Relaxed structures: amorphous SiO2/HfO2 with an oxide layer of 75% La and 25% Ge

Each slab has the added oxide between SiO2 below and HfO2 above. Learned potentials melted, quenched and relaxed it. DFT then relaxed only its middle, for up to 12 steps.

A slab (Ge2Hf24La6O109Si24), relaxed in r2SCAN:
165
Lattice="10.5 0 0 0 10.5 0 0 0 30" pbc="T T F"
O 2.17 0.05 5.533
O 9.89 1.242 5.492
O 4.675 0.869 5.558
O 7.197 1.579 5.735
O 4.207 8.718 5.895
O 5.341 3.475 6.014
Si 0.76 0.581 6.186
Si 3.661 10.243 6.163
Si 5.706 1.906 6.278
O 4.379 6.017 6.272
O 2.787 3.875 6.375
Si 8.631 1.666 6.486
Si 4.265 4.461 6.727
Si 4.683 7.5 6.885
O 0.191 9.733 6.892
O 0.354 4.46 7.043
O 1.183 1.843 7.111
O 8.65 3.185 7.075
O 6.298 7.531 7.147
Si 1.56 3.396 7.322
O 8.454 5.859 7.45
O 8.646 0.603 7.728
Si 9.352 4.511 7.679
O 3.704 10.429 7.788
O 5.608 1.663 7.895
Si 7.62 7.162 8.034
O 8.622 8.437 8.031
Si 9.533 9.768 8.035
O 3.813 7.754 8.241
O 4.452 4.374 8.352
Si 4.726 0.668 8.818
O 2.054 3.38 8.868
O 9.582 4.357 9.275
Si 3.209 4.355 9.404
O 2.515 5.808 9.391
O 10.275 9.93 9.507
O 7.095 6.871 9.572
Si 3.268 7.202 9.64
O 5.678 10.086 9.567
O 3.882 1.441 9.945
O 2.199 8.085 10.445
O 8.386 2.364 10.505
O 4.587 6.966 10.548
Si 9.29 3.735 10.716
O 3.712 4.071 10.875
Si 6.149 7.086 10.868
Si 0.28 10.232 11.038
O 1.719 0.523 11.152
Si 5.805 9.992 11.186
Si 3.27 0.911 11.362
O 8.204 4.711 11.437
O 0.081 3.478 11.595
O 6.411 8.542 11.562
O 6.864 0.557 11.732
O 9.573 0.475 11.812
Si 8.251 1.378 11.759
O 0.325 6.409 11.782
Si 1.363 7.632 11.822
O 4.299 10.191 11.797
O 0.441 8.958 12.024
O 6.338 6.143 12.187
O 5.877 3.516 12.277
Si 4.253 3.554 12.311
O 3.522 2.085 12.457
Si 7.028 4.643 12.529
O 2.427 7.276 12.987
La 1.233 4.749 13.08
O 8.196 2.224 13.162
O 3.692 4.562 13.4
O 7.611 4.831 13.987
La 8.656 6.853 14.102
La 4.261 6.819 14.328
O 0.251 2.671 14.461
Ge 9.124 1.925 14.576
O 10.466 5.864 14.746
O 9.171 0.241 14.927
O 6.62 6.745 15.626
O 2.767 2.574 15.735
O 4.37 8.738 15.677
O 2.861 5.751 15.78
Ge 1.051 2.674 16.034
O 8.641 2.713 16.041
O 9.073 8.125 16.119
O 1.28 9.037 16.311
O 5.314 4.56 16.411
Hf 10.016 9.791 16.49
La 0.927 6.707 16.631
La 3.256 0.067 16.664
Si 6.461 5.617 16.784
O 5.508 0.666 16.858
O 0.575 1.231 16.9
Hf 3.452 4.15 16.928
La 6.319 8.941 16.869
O 1.055 4.069 17.082
O 7.848 4.862 17.248
Si 8.32 3.309 17.479
O 5.91 6.508 18.079
O 7.255 2.443 18.296
O 3.963 2.6 18.251
O 9.612 10.089 18.454
O 9.535 3.136 18.617
O 2.753 5.279 18.561
O 4.44 9.752 18.633
O 10.348 6.166 18.737
O 7.042 10.018 18.744
Hf 5.709 1.085 18.847
O 1.952 0.006 19.013
Hf 0.395 1.129 19.053
Hf 0.709 4.374 19.272
O 1.663 2.595 19.548
O 5.706 2.976 20.049
Hf 6.022 6.494 20.058
O 7.497 7.818 20.078
O 2.078 8.039 20.073
Hf 3.631 3.096 20.199
Hf 3.277 9.641 20.202
Hf 8.42 9.859 20.21
O 7.423 5.117 20.253
Hf 9.098 6.499 20.288
Hf 7.619 2.968 20.407
Hf 2.911 6.339 20.401
O 7.233 1.038 20.633
O 4.197 1.087 20.636
O 9.875 0.955 20.733
O 4.589 5.039 20.702
O 4.613 7.89 20.735
O 9.859 4.635 20.806
O 9.83 8.27 20.828
O 1.939 4.705 20.869
O 3.375 2.908 22.419
O 8.626 2.902 22.415
O 3.368 6.417 22.423
O 8.62 6.412 22.416
O 3.366 9.915 22.42
O 8.616 9.913 22.413
O 0.653 2.91 22.607
O 5.902 2.91 22.607
O 0.646 6.412 22.614
O 5.894 6.413 22.617
O 0.644 9.913 22.614
O 5.894 9.911 22.616
Hf 4.781 1.162 22.902
Hf 10.031 1.162 22.899
Hf 4.786 4.659 22.904
Hf 10.037 4.657 22.898
Hf 4.779 8.163 22.908
Hf 10.031 8.163 22.9
Hf 2.119 2.91 24.002
Hf 7.37 2.907 23.998
Hf 2.117 6.412 24.005
Hf 7.369 6.41 24.001
Hf 2.115 9.913 24.004
Hf 7.367 9.91 24
O 0.967 1.165 24.429
O 3.41 1.162 24.377
O 6.219 1.163 24.428
O 8.66 1.157 24.373
O 0.973 4.659 24.427
O 3.413 4.661 24.372
O 6.225 4.658 24.428
O 8.664 4.656 24.366
O 0.967 8.162 24.427
O 3.408 8.167 24.38
O 6.22 8.161 24.43
O 8.66 8.162 24.371

A slab (Ge2Hf24La6O109Si24), relaxed in r2SCAN:
165
Lattice="10.5 0 0 0 10.5 0 0 0 29" pbc="T T F"
O 2.688 8.373 5.034
O 8.114 7.74 5.131
O 5.634 8.903 5.073
O 8.917 5.226 5.366
O 0.233 7.231 5.355
O 9.83 2.774 5.578
O 2.514 5.866 5.703
Si 4.132 8.754 5.735
O 7.098 3.295 5.782
Si 9.237 6.753 5.794
O 1.936 1.716 5.854
Si 1.753 7.309 5.881
Si 7.04 8.724 5.878
O 4.581 2.198 6.043
O 4.945 4.82 6.024
Si 8.638 3.799 6.079
O 7.721 10.191 6.097
O 3.812 10.216 6.343
O 10.269 0.332 6.45
Si 0.407 1.832 6.405
Si 5.612 3.394 6.447
Si 3.354 1.25 6.555
Si 3.883 5.871 6.599
O 4.424 7.41 6.623
Si 8.854 0.055 7.209
O 9.16 6.843 7.417
O 6.888 8.104 7.399
O 1.863 7.658 7.5
O 8.757 3.938 7.706
O 0.353 2.418 7.944
O 3.043 1.366 8.123
O 8.46 1.379 8.059
O 5.71 3.415 8.052
O 3.432 5.638 8.154
Si 8.254 7.881 8.271
O 9.001 9.326 8.254
Si 9.342 2.672 8.537
Si 2.546 6.866 8.779
Si 3.672 1.52 9.594
Si 5.51 3.733 9.612
O 3.519 7.883 9.631
O 5.143 0.763 9.656
O 7.783 7.229 9.679
O 1.479 6.223 9.795
O 5.917 5.255 9.922
O 4.002 3.115 9.993
O 9.196 2.903 10.112
O 7.787 0.625 10.63
O 2.614 0.856 10.595
O 6.48 2.839 10.552
Si 6.291 1.235 10.725
Si 6.824 6.379 10.709
O 10.478 0.847 10.758
Si 9.065 1.567 11.084
Si 4.061 7.809 11.172
O 5.621 7.349 11.302
Si 1.476 6.257 11.428
Si 1.356 0.755 11.608
O 0.318 7.318 11.812
O 3.012 6.744 11.885
O 4.055 9.242 11.925
O 7.659 5.884 11.989
O 1.223 4.852 12.149
O 5.646 0.962 12.179
O 1.107 9.784 12.344
O 8.891 2.016 12.591
O 1.657 1.8 12.802
Si 0.103 8.528 12.864
Si 4.962 10.171 12.937
O 9.066 8.891 13.151
La 3.092 3.928 13.318
La 9.255 4.357 13.327
O 6.184 9.375 13.581
O 5.019 5.216 13.758
O 3.989 0.373 14.014
La 6.981 7.263 13.97
O 0.815 8.163 14.293
O 7.379 3.52 14.359
La 8.098 0.563 14.5
La 1.554 0.124 14.702
O 9.028 6.465 14.785
O 10.081 2.696 14.946
Ge 5.928 4.262 14.941
O 1.707 4.668 15.1
O 4.718 3.008 15.249
O 10.003 10.127 15.411
Hf 9.762 8.122 15.717
Ge 0.919 3.26 15.822
Hf 4.493 1.053 15.911
O 7.803 8.858 15.901
O 6.32 0.557 16.011
O 2.237 2.08 16.033
O 6.439 5.585 16.082
O 3.037 9.912 16.321
O 0.75 7.927 17.214
La 2.171 5.81 17.338
O 0.888 3.724 17.552
O 8.974 4.395 17.659
O 9.16 0.297 17.803
Hf 7.513 5.636 17.808
O 8.631 7.488 17.795
O 3.522 7.609 17.842
O 4.079 1.173 17.922
O 3.553 3.988 17.925
Hf 7.643 9.563 17.866
Hf 2.218 9.202 18.02
O 1.369 0.53 18.126
O 6.555 3.706 18.25
Hf 2.272 2.32 18.319
O 6.797 0.9 18.564
O 5.887 9.123 18.934
O 5.889 6.014 19.042
Si 7.07 2.409 19.081
O 0.637 5.88 19.195
Hf 10.027 4.154 19.311
Hf 10.243 0.445 19.413
Hf 9.928 7.524 19.41
Hf 4.974 0.502 19.527
Hf 4.765 4.186 19.456
Hf 4.659 7.546 19.455
O 0.604 2.383 19.629
O 0.712 9.115 19.586
O 8.515 2.501 19.799
O 8.613 9.287 19.819
O 3.462 9.431 19.794
O 3.494 5.831 19.922
O 8.609 5.797 19.873
O 3.374 2.384 19.985
O 5.85 2.394 20.16
O 4.526 0.6 21.545
O 9.775 0.602 21.544
O 4.521 4.11 21.542
O 9.773 4.102 21.545
O 4.528 7.602 21.542
O 9.776 7.605 21.542
O 2 0.604 21.74
O 7.25 0.602 21.736
O 1.996 4.103 21.74
O 7.247 4.103 21.739
O 2.002 7.605 21.734
O 7.251 7.604 21.741
Hf 3.112 2.354 22.029
Hf 8.364 2.353 22.028
Hf 3.115 5.854 22.026
Hf 8.363 5.853 22.028
Hf 3.119 9.354 22.028
Hf 8.368 9.354 22.029
Hf 0.531 0.601 23.128
Hf 5.783 0.601 23.126
Hf 0.527 4.102 23.128
Hf 5.776 4.104 23.126
Hf 0.533 7.603 23.124
Hf 5.781 7.603 23.128
O 4.487 2.359 23.497
O 9.736 2.354 23.501
O 1.677 5.854 23.549
O 4.484 5.856 23.503
O 9.736 5.856 23.499
O 4.492 9.352 23.502
O 9.742 9.355 23.502
O 1.676 2.352 23.555
O 6.926 2.352 23.551
O 6.926 5.852 23.552
O 1.683 9.352 23.551
O 6.933 9.355 23.554

A slab (Ge2Hf24La6O109Si24), relaxed in r2SCAN:
165
Lattice="10.5 0 0 0 10.5 0 0 0 30" pbc="T T F"
O 8.064 9.692 5.48
O 6.904 7.275 5.721
O 8.141 2.042 5.921
O 1.685 6.778 5.991
O 9.667 7.594 5.996
O 1.143 9.414 5.985
O 4.306 6.373 6.118
Si 8.178 8.204 6.185
O 1.596 1.596 6.299
O 2.412 4.269 6.359
Si 8.206 0.493 6.475
Si 0.683 7.931 6.519
Si 2.838 5.842 6.645
O 10.346 3.455 6.674
Si 5.647 7.048 6.774
Si 0.858 0.258 6.867
Si 1.409 3.101 6.932
O 9.749 0.4 6.989
Si 8.802 3.103 6.998
O 8.108 4.556 7.173
O 5.395 8.51 7.503
O 6.993 0.261 7.57
O 7.948 8.412 7.806
O 6.148 6.028 7.922
O 0.767 7.976 8.149
O 2.857 6.079 8.239
Si 6.639 9.309 8.238
O 8.52 2.298 8.395
O 1.36 10.481 8.39
O 1.627 2.932 8.519
Si 7.375 5.182 8.49
Si 0.899 9.18 9.24
O 6.852 3.969 9.424
O 8.319 6.09 9.476
Si 7.746 2.659 9.742
Si 3.43 5.693 9.691
O 3.5 4.09 9.831
O 6.293 9.411 9.785
O 9.906 9.718 9.851
Si 2.445 2.886 9.954
O 4.941 6.173 10.041
O 6.803 1.444 10.083
O 3.248 1.47 10.159
O 1.487 8.647 10.606
O 2.554 6.478 10.775
Si 6.611 0.073 10.858
O 3.666 9.326 10.912
O 8.768 2.884 10.969
Si 8.328 6.489 11.037
Si 3.72 0.375 11.285
O 1.573 3.247 11.314
Si 9.412 9.415 11.357
O 9.165 7.787 11.473
Si 2.824 7.972 11.493
Si 5.291 6.335 11.604
O 6.851 6.862 11.65
O 7.881 10.033 11.675
O 5.333 0.462 11.777
O 8.878 5.296 11.968
Si 8.812 3.725 12.346
O 5.25 4.861 12.306
O 4.353 7.427 12.278
O 3.027 0.769 12.655
O 10.163 9.931 12.653
Si 1.293 3.762 12.859
O 2.045 7.947 12.977
O 10.197 3.363 13.104
O 1.545 5.334 13.176
O 7.531 3.383 13.284
Ge 6.061 4.322 13.758
La 1.155 0.545 13.921
Si 1.516 6.775 13.94
La 7.556 8.058 13.903
O 2.036 2.915 14.003
La 4.895 0.735 14.345
O 10.471 7.154 14.327
O 6.449 9.726 14.509
O 6.684 5.722 14.587
O 5.121 3.257 14.745
O 2.929 10.006 14.982
O 2.249 6.629 15.433
O 8.348 7.373 15.965
Ge 10.085 7.139 16.062
La 2.933 3.394 16.205
O 1.321 1.303 16.31
O 10.186 5.464 16.624
O 4.114 1.358 16.655
La 7.665 5.215 16.684
O 0.343 8.49 16.825
Hf 2.664 10.373 16.861
O 3.961 5.54 17.011
Si 2.924 6.815 16.951
O 3.551 8.319 17.168
La 10.261 1.661 18.231
O 1.815 6.583 18.218
O 8.977 3.71 18.262
O 6.345 3.387 18.447
O 1.247 3.582 18.375
O 6.691 6.358 18.396
O 9.008 10.208 18.416
O 3.826 3.327 18.514
O 1.262 10.216 18.508
O 9.376 6.903 18.642
O 3.783 10.443 18.644
O 6.257 10.402 18.575
Hf 5.03 1.647 18.848
Hf 10.384 5.12 18.773
Hf 10.255 8.73 18.846
Hf 4.993 5.031 18.957
Hf 4.919 8.765 18.973
O 4.316 6.891 19.172
Hf 7.693 10.389 20.027
O 8.723 1.671 20.096
Hf 2.382 3.343 20.087
Hf 7.701 3.395 20.05
Hf 7.781 6.826 20.102
Hf 2.57 6.854 20.196
Hf 2.376 10.47 20.187
O 3.587 1.659 20.341
O 8.871 5.09 20.328
O 3.548 4.995 20.416
O 8.779 8.642 20.357
O 3.527 8.759 20.437
O 1.044 1.644 20.477
O 6.235 1.673 20.513
O 1.048 5.203 20.492
O 1.023 8.506 20.477
O 6.278 8.536 20.469
O 6.286 5.068 20.577
O 2.145 3.366 22.204
O 7.401 3.362 22.213
O 2.15 6.861 22.204
O 7.401 6.856 22.209
O 2.145 10.359 22.204
O 7.395 10.365 22.211
O 4.871 3.362 22.398
O 10.121 3.366 22.409
O 4.873 6.862 22.406
O 10.122 6.865 22.401
O 4.869 10.364 22.406
O 10.115 10.362 22.396
Hf 0.731 1.612 22.684
Hf 5.986 1.614 22.696
Hf 0.736 5.116 22.69
Hf 5.988 5.111 22.692
Hf 0.735 8.615 22.686
Hf 5.983 8.613 22.692
Hf 3.398 3.361 23.788
Hf 8.649 3.363 23.799
Hf 3.397 6.861 23.792
Hf 8.651 6.862 23.794
Hf 3.395 10.361 23.791
Hf 8.649 10.361 23.793
O 2.098 1.612 24.157
O 4.54 1.616 24.217
O 7.351 1.616 24.172
O 9.793 1.607 24.212
O 2.1 5.117 24.167
O 4.542 5.107 24.212
O 7.352 5.112 24.171
O 9.795 5.117 24.217
O 2.102 8.614 24.161
O 4.543 8.611 24.217
O 7.354 8.611 24.163
O 9.796 8.614 24.214

A slab (Ge2Hf24La6O109Si24), relaxed in r2SCAN:
165
Lattice="10.5 0 0 0 10.5 0 0 0 29" pbc="T T F"
O 3.106 8.949 5.09
O 0.48 10.253 5.119
O 5.95 8.423 5.242
O 4.925 0.256 5.571
O 8.492 9.428 5.678
O 8.967 1.576 5.82
Si 4.584 9.181 5.768
Si 1.683 9.349 5.813
O 7.892 6.78 5.917
Si 9.61 0.079 5.998
Si 7.364 8.308 6.086
O 0.907 7.991 6.207
O 6.48 2.259 6.334
O 8.209 4.13 6.51
O 10.202 5.732 6.629
Si 8.014 2.541 6.742
Si 5.309 1.259 6.775
Si 8.597 5.654 6.86
O 3.987 2.076 7.144
O 2.145 10.183 7.125
Si 0.682 6.831 7.285
O 4.511 8.769 7.362
O 10.131 0.107 7.555
O 2.105 6.207 7.657
O 7.072 8.589 7.669
O 5.833 0.377 8.038
Si 1.116 0.447 8.118
O 1.533 2.036 8.103
O 8.243 2.182 8.314
Si 3.064 2.583 8.342
Si 5.747 9.278 8.308
O 3.358 4.165 8.409
O 8.265 6.064 8.41
O 0.012 7.313 8.69
Si 2.675 5.5 8.976
Si 9.121 7.002 9.466
O 3.757 6.442 9.637
O 1.334 10.244 9.577
O 3.427 2.003 9.843
Si 8.648 2.185 9.841
O 5.399 8.911 9.81
O 9.985 1.327 10.032
O 1.532 5.194 10.103
La 3.01 8.391 10.244
O 8.714 8.387 10.218
O 8.993 3.675 10.287
O 9.474 6.116 10.749
O 7.508 1.562 10.794
Si 0.489 0.407 10.859
Si 3.188 1.372 11.333
O 3.695 10.356 11.37
Si 9.351 4.691 11.452
O 1.562 1.308 11.672
Si 1.523 5.372 11.731
O 10.305 9.744 11.692
Si 8.855 8.656 11.872
O 1.261 6.955 12.119
O 0.264 4.449 12.213
O 7.485 7.527 12.197
Si 7.786 1.122 12.339
O 3.886 7.623 12.307
La 5.585 9.245 12.316
O 7.942 9.976 12.334
O 2.926 4.936 12.38
O 3.924 2.198 12.519
O 8.147 4.821 12.516
O 5.734 5.602 12.584
O 6.326 1.254 13.042
Ge 4.117 6.066 13.033
Si 7.209 6.131 12.998
O 9.003 1.82 13.067
O 9.619 8.03 13.217
Si 0.712 7.672 13.532
Si 4.964 1.901 13.738
O 1.461 9.024 13.944
O 5.646 8.637 14.445
O 5.404 3.222 14.517
La 10.382 0.13 14.583
O 4.411 0.666 14.636
O 7.497 6.087 14.565
O 3.968 5.932 14.77
O 0.67 6.658 14.776
La 8.107 3.561 14.861
Ge 5.069 9.786 15.58
O 8.344 1.38 15.696
Hf 4.785 4.544 16.064
O 9.771 4.388 16.159
La 8.982 7.037 16.169
O 9.867 9.309 16.162
La 2.372 7.114 16.421
O 3.768 9.1 16.523
O 6.479 10.171 16.526
O 3.234 3.567 16.594
O 6.702 4.312 16.616
Si 7.527 0.812 16.971
O 4.324 5.925 17.584
O 0.443 7.506 17.738
O 8.639 0.266 18.038
O 6.847 1.92 17.953
O 4.404 0.864 18.139
Hf 10.245 4.267 18.06
O 1.509 5.353 18.093
O 8.524 5.549 18.137
O 8.339 8.135 18.242
Hf 10.1 9.329 18.348
O 1.481 10.226 18.255
O 1.108 2.774 18.456
Hf 2.949 3.93 18.55
Hf 7.035 4.049 18.613
Hf 3.774 9.579 18.569
O 4.988 3.712 18.707
O 8.905 3.083 18.91
O 2.849 7.728 18.981
O 5.287 8.41 19.15
Hf 4.698 6.619 19.502
Hf 1.522 1.191 19.674
Hf 5.063 1.828 19.747
Hf 1.243 6.758 19.669
Hf 8.524 6.84 19.694
Hf 8.17 1.374 19.766
O 6.622 5.756 19.924
O 3.101 2.527 19.998
O 10.1 0.395 20.104
O 10.139 5.427 20.075
O 10.204 8.092 20.062
O 6.54 0.284 20.208
O 3.045 5.428 20.16
O 6.771 2.88 20.286
O 3.108 10.473 20.264
O 1.352 1.36 21.822
O 4.853 1.36 21.826
O 8.354 1.361 21.826
O 1.355 6.612 21.831
O 4.854 6.608 21.829
O 8.357 6.612 21.828
O 1.357 4.085 22.021
O 4.856 4.081 22.023
O 8.357 4.085 22.026
O 1.357 9.333 22.024
O 4.857 9.332 22.02
O 8.355 9.333 22.022
Hf 3.107 5.199 22.311
Hf 6.606 5.197 22.311
Hf 10.106 5.2 22.313
Hf 3.107 10.446 22.306
Hf 6.607 10.448 22.309
Hf 10.105 10.448 22.307
Hf 1.356 2.61 23.408
Hf 4.855 2.61 23.412
Hf 8.356 2.61 23.412
Hf 1.355 7.862 23.416
Hf 4.856 7.861 23.413
Hf 8.355 7.861 23.413
O 3.106 1.314 23.777
O 6.607 1.314 23.783
O 10.105 1.315 23.779
O 3.106 3.756 23.836
O 6.605 3.755 23.838
O 10.109 3.755 23.836
O 3.107 6.565 23.785
O 6.606 6.565 23.782
O 10.105 6.566 23.787
O 3.107 9.007 23.837
O 6.604 9.006 23.837
O 10.105 9.009 23.836

A slab (Ge2Hf24La6O109Si24), relaxed in r2SCAN:
165
Lattice="10.5 0 0 0 10.5 0 0 0 29" pbc="T T F"
O 5.563 3.87 5.029
O 8.309 4.967 5.043
O 2.836 3.386 5.264
O 0.028 6.51 5.303
O 0.514 9.245 5.419
O 0.252 3.848 5.527
O 1.137 1.319 5.721
Si 7.028 4.199 5.731
Si 9.777 5.136 5.765
O 6.629 0.207 5.924
O 9.182 0.542 5.943
O 7.637 2.713 5.939
Si 4.324 3.213 5.905
O 4.456 1.588 6.034
Si 1.472 2.885 6
Si 0.607 7.782 6.133
O 4.326 9.26 6.083
Si 0.201 0.11 6.254
Si 7.81 1.194 6.439
Si 5.103 0.162 6.476
O 2.194 7.564 6.451
O 6.644 5.121 7.026
Si 3.623 8.075 7.022
O 4.559 6.758 7.235
O 4.365 4.037 7.328
O 9.522 5.233 7.352
O 10.154 7.907 7.456
O 1.792 2.909 7.591
Si 5.218 5.362 7.794
O 0.399 10.289 7.875
O 7.838 1.337 8.041
O 5.194 0.178 8.083
O 3.38 8.829 8.447
Si 10.381 8.952 8.688
Si 9.714 5.027 8.922
Si 1.719 3.499 9.086
O 0.837 4.886 9.18
O 8.862 9.47 9.165
Si 8.133 0.402 9.344
O 9.116 3.56 9.308
O 5.308 5.129 9.396
Si 5.303 0.749 9.592
O 5.284 2.381 9.623
O 3.091 3.833 9.835
O 0.921 2.318 9.868
O 9.007 6.098 9.916
O 0.641 8.525 10.003
O 6.748 0.223 10.131
Si 4.688 3.795 10.158
Si 9.908 2.61 10.344
O 9.116 1.196 10.408
La 2.972 8.223 10.517
O 4.234 0.132 10.643
Si 8.697 6.104 11.541
O 10.014 3.246 11.786
O 4.885 3.939 11.752
O 2.195 9.949 11.909
O 8.352 7.657 12.007
La 10.353 9.922 12.015
O 7.595 5.12 12.125
O 4.283 7.241 12.06
Si 3.505 0.377 12.158
O 3.087 1.917 12.277
O 10.138 5.8 12.268
Si 0.023 4.363 12.888
Hf 3.464 3.615 13.166
O 1.583 4.224 13.155
O 4.468 10.341 13.317
Si 7.791 8.042 13.493
O 7.94 9.672 13.494
Si 4.712 7.016 13.563
O 0.273 8.559 13.596
O 0.002 1.076 13.752
O 6.324 7.417 13.84
La 6.725 3.886 13.884
O 4.499 5.451 14.034
O 9.499 3.821 14.069
O 8.062 1.756 14.377
Si 9.677 2.243 14.533
O 4.595 2.756 14.514
O 3.98 7.929 14.716
O 8.594 7.389 14.779
Si 7.802 0.158 14.864
O 0.68 6.054 15.041
Ge 10.415 7.579 14.994
Hf 4.359 9.891 15.319
O 2.586 0.176 15.425
O 6.335 10.425 15.406
Hf 0.627 0.156 15.806
O 9.013 10.321 15.828
O 10.466 2.28 15.904
O 6.365 3.637 16.225
La 2.697 6.234 16.209
O 0.517 8.601 16.3
O 2.697 3.885 16.472
Hf 4.418 2.964 16.588
La 6.738 7.265 16.743
O 4.893 8.844 17.122
O 4.891 5.866 17.306
O 4.646 1.171 17.455
O 0.863 0.74 17.634
O 8.006 5.441 17.696
O 8.678 2.55 17.924
La 0.575 3.498 18.001
O 1.222 5.877 17.97
O 8.692 7.983 18.028
Hf 7.081 3.698 18.13
O 4.954 3.54 18.54
Ge 10.138 8.642 18.728
O 1.387 8.786 18.819
Hf 4.901 8.857 19.092
O 6.247 7.326 19.159
O 2.788 2.091 19.335
Hf 4.798 5.624 19.311
Hf 1.547 0.583 19.444
O 3.561 7.353 19.359
Hf 8.656 1.339 19.527
Hf 4.795 1.55 19.464
Hf 8.482 6.248 19.506
O 6.788 2.208 19.622
Hf 1.663 6.713 19.641
O 9.789 10.08 19.747
O 10.442 2.055 19.799
O 6.232 10.18 19.815
O 9.838 4.825 19.865
O 6.724 4.907 19.912
O 3.394 10.141 19.881
O 2.974 4.992 19.979
O 10.15 7.397 20.017
O 1.321 0.803 21.568
O 4.826 0.801 21.567
O 8.325 0.805 21.568
O 1.33 6.054 21.581
O 4.829 6.053 21.581
O 8.332 6.058 21.587
O 1.325 3.527 21.773
O 4.828 3.526 21.77
O 8.328 3.53 21.776
O 1.33 8.774 21.765
O 4.828 8.772 21.766
O 8.329 8.777 21.773
Hf 3.079 9.89 22.047
Hf 10.08 9.892 22.049
Hf 3.078 4.642 22.061
Hf 6.578 4.644 22.067
Hf 10.078 4.645 22.069
Hf 6.577 9.89 22.051
Hf 1.325 2.052 23.156
Hf 4.826 2.052 23.154
Hf 8.325 2.052 23.157
Hf 1.331 7.307 23.163
Hf 4.829 7.306 23.164
Hf 8.331 7.309 23.17
O 3.076 0.759 23.519
O 6.575 0.757 23.524
O 10.073 0.757 23.525
O 3.081 6.01 23.536
O 6.579 6.011 23.541
O 10.086 6.011 23.544
O 3.076 3.2 23.585
O 6.575 3.199 23.589
O 10.076 3.199 23.59
O 3.079 8.456 23.584
O 6.577 8.454 23.585
O 10.083 8.455 23.583

A slab (Ge2Hf24La6O109Si24), relaxed in r2SCAN:
165
Lattice="10.5 0 0 0 10.5 0 0 0 29" pbc="T T F"
O 8.124 0.929 5.006
O 7.974 6.078 5.15
O 9.106 3.44 5.206
O 7.489 8.835 5.223
O 5.513 0.102 5.319
O 0.269 1.223 5.278
Si 9.298 1.867 5.644
Si 7.098 10.354 5.667
O 2.879 0.58 5.818
O 4.642 2.486 5.91
Si 8.251 4.642 5.928
O 5.643 7.14 5.943
Si 7.268 7.373 5.903
O 6.774 4.021 6.128
O 1.047 9.253 6.082
Si 1.318 0.357 6.198
Si 4.408 0.924 6.202
O 4.247 4.987 6.165
O 2.831 7.26 6.262
Si 5.257 3.793 6.597
Si 4.265 6.544 6.585
Si 1.547 7.996 6.989
O 7.22 0.104 7.279
O 9.171 1.807 7.264
O 9.016 5.047 7.317
O 0.276 7.023 7.271
O 8.074 7.434 7.337
O 1.049 0.831 7.735
O 4.71 0.629 7.792
Si 9.333 6.546 7.891
O 5.75 8.758 8.096
O 5.366 3.629 8.21
O 4.401 6.579 8.207
Si 6.03 10.327 8.333
Si 10.263 1.562 8.416
O 2.059 8.61 8.396
O 2.837 3.448 8.769
O 0.282 2.965 9.036
Si 5.098 7.698 9.152
Si 4.285 3.697 9.438
O 9.595 0.603 9.53
O 9.415 6.422 9.528
O 6.281 0.189 9.866
Si 1.667 3.035 9.868
Si 2.408 8.31 9.914
O 2.088 6.721 10.002
O 4.021 8.458 10.085
O 6.2 7.052 10.168
O 5.008 2.668 10.443
O 4.114 5.044 10.361
O 1.996 1.601 10.54
La 7.396 4.096 10.496
O 1.627 9.419 10.753
O 1.646 4.279 10.915
O 8.852 2.601 10.996
Si 2.672 5.56 10.98
Si 9.241 1.054 11.072
Si 9.448 6.78 11.161
O 8.333 7.945 11.329
Si 6.45 0.048 11.489
Si 1.577 0.347 11.546
Si 6.757 7.651 11.613
O 8.019 0.248 11.732
O 8.776 5.485 11.943
O 0.317 7.102 11.883
O 0.039 0.71 11.962
O 6.048 9.05 11.97
Si 5.089 2.654 12.145
O 6.408 3.577 12.343
O 5.551 1.063 12.366
O 2.75 6.273 12.414
O 2.452 0.214 12.84
O 3.744 3.105 12.786
O 6.518 6.532 12.76
Si 1.366 6.819 13.171
Ge 7.936 5.82 13.59
O 0.867 5.545 14.017
O 1.539 8.17 13.991
O 8.702 7.277 14.265
La 2.149 2.943 14.523
O 8.262 4.618 14.727
O 8.079 10.232 14.676
Hf 2.075 10.066 14.761
O 3.439 1.061 15.03
O 0.632 0.828 15.077
Ge 8.347 8.677 15.348
La 8.995 1.899 15.39
La 5.453 0.24 15.457
O 6.674 2.03 15.943
La 10.365 5.851 16.025
O 3.209 3.932 16.095
O 0.068 3.526 16.231
O 3.271 9.201 16.176
O 6.879 8.435 16.278
O 9.739 8.309 16.379
La 6.628 3.56 17.687
O 8.836 2.163 17.78
O 8.771 4.984 17.89
O 1.503 7.712 17.926
O 5.215 10.383 17.889
Hf 3.176 3.964 18.01
O 1.322 5.096 17.987
O 4.87 5.162 17.978
O 1.35 10.257 18.005
Hf 3.158 8.928 18.134
O 8.482 9.922 18.105
O 4.887 7.864 18.174
Hf 6.628 8.908 18.249
Hf 10.329 8.932 18.237
Hf 10.345 3.496 18.338
O 4.458 2.498 18.523
O 1.72 2.554 18.519
O 7.001 7.322 19.381
O 10.013 7.338 19.433
Hf 8.498 0.962 19.503
O 6.845 2.076 19.544
Hf 4.948 6.326 19.549
Hf 1.362 0.941 19.617
Hf 5.133 0.997 19.579
Hf 8.459 5.957 19.632
Hf 1.472 6.346 19.573
O 3.144 7.484 19.814
O 10.163 2.095 19.885
O 3.246 10.405 19.881
O 3.167 4.941 19.991
O 6.718 4.898 20.043
O 6.705 10.067 20.044
O 10.26 10.073 20.032
O 10.254 4.818 20.07
O 1.475 0.781 21.696
O 4.975 0.788 21.693
O 8.475 0.788 21.695
O 1.479 6.031 21.7
O 4.976 6.039 21.698
O 8.475 6.04 21.7
O 1.477 3.505 21.891
O 4.976 3.513 21.894
O 8.479 3.514 21.888
O 1.476 8.755 21.881
O 4.977 8.761 21.895
O 8.475 8.762 21.893
Hf 3.226 4.626 22.183
Hf 6.727 4.63 22.179
Hf 10.229 4.628 22.182
Hf 3.225 9.875 22.174
Hf 6.725 9.878 22.18
Hf 10.227 9.877 22.176
Hf 1.475 2.037 23.281
Hf 4.975 2.04 23.279
Hf 8.476 2.044 23.277
Hf 1.476 7.292 23.28
Hf 4.975 7.29 23.284
Hf 8.475 7.293 23.285
O 3.224 0.745 23.647
O 10.225 0.747 23.648
O 6.723 0.75 23.65
O 3.224 3.187 23.711
O 6.728 3.19 23.703
O 10.226 3.189 23.708
O 3.228 5.998 23.654
O 6.724 5.999 23.652
O 10.226 5.999 23.653
O 3.221 8.44 23.706
O 6.726 8.441 23.712
O 10.229 8.442 23.704
